Relaxed point defects in Mg2HgCdSe4 (I-42m)

Each is one defect in a periodic cell, named by the atoms that it adds and removes. Nearby atoms may have rearranged, and its site needn't be the most stable one. Unless it was free, the lattice is the bulk crystal's, which may come from another functional.

One Hg vacancy (Cd8Hg7Mg16Se32), relaxed in r2SCAN+rVV10:
63
Lattice="-12.0948 0 0 0 -12.0948 0 18.1422 18.1422 11.9463" pbc="T T T"
Hg -6.047 -6.047 0.077
Cd -2.924 -9.17 0.206
Cd -9.17 -2.924 0.206
Cd -8.807 -8.807 0.361
Cd -3.288 -3.288 0.361
Se 1.428 -7.502 1.538
Se -1.428 -4.592 1.538
Se -4.592 -1.428 1.538
Se 1.372 -1.372 1.521
Se -7.502 1.428 1.538
Se -1.372 1.372 1.521
Se -4.513 -7.582 1.623
Se -7.582 -4.513 1.623
Mg 0.037 -2.949 2.936
Mg -2.949 0.037 2.936
Mg 2.949 -0.037 2.936
Mg -0.037 2.949 2.936
Mg -2.959 -6.069 3.021
Mg 2.959 -6.026 3.021
Mg -6.069 -2.959 3.021
Mg -6.026 2.959 3.021
Se -4.508 -4.508 4.35
Se 4.508 4.508 4.35
Se 1.386 -4.568 4.427
Se -1.532 -1.532 4.42
Se 4.568 -1.386 4.427
Se -4.568 1.386 4.427
Se 1.532 1.532 4.42
Se -1.386 4.568 4.427
Hg 2.907 -2.907 5.791
Hg -2.907 2.907 5.791
Cd 0 0 5.921
Cd 6.047 6.047 5.856
Hg 3.025 3.025 6.008
Hg 9.07 9.07 6.008
Cd 6.047 0 6.143
Cd 0 6.047 6.143
Se 7.613 4.481 7.278
Se 4.481 7.613 7.278
Se 10.616 1.479 7.542
Se 1.479 10.616 7.542
Se 4.571 1.594 7.676
Se 1.594 4.571 7.676
Se 10.501 7.524 7.676
Se 7.524 10.501 7.676
Mg 6.171 3.206 8.923
Mg 8.889 5.924 8.923
Mg 3.206 6.171 8.923
Mg 5.924 8.889 8.923
Mg 12.075 3.039 8.97
Mg 12.115 9.056 8.97
Mg 3.039 12.075 8.97
Mg 9.056 12.115 8.97
Se 10.467 4.465 10.363
Se 5.19 5.19 10.355
Se 6.905 6.905 10.355
Se 13.722 7.629 10.363
Se 4.465 10.467 10.363
Se 10.573 10.573 10.386
Se 13.617 13.617 10.386
Se 7.629 13.722 10.363
Hg 12.095 6.047 11.666
Hg 6.047 12.095 11.666
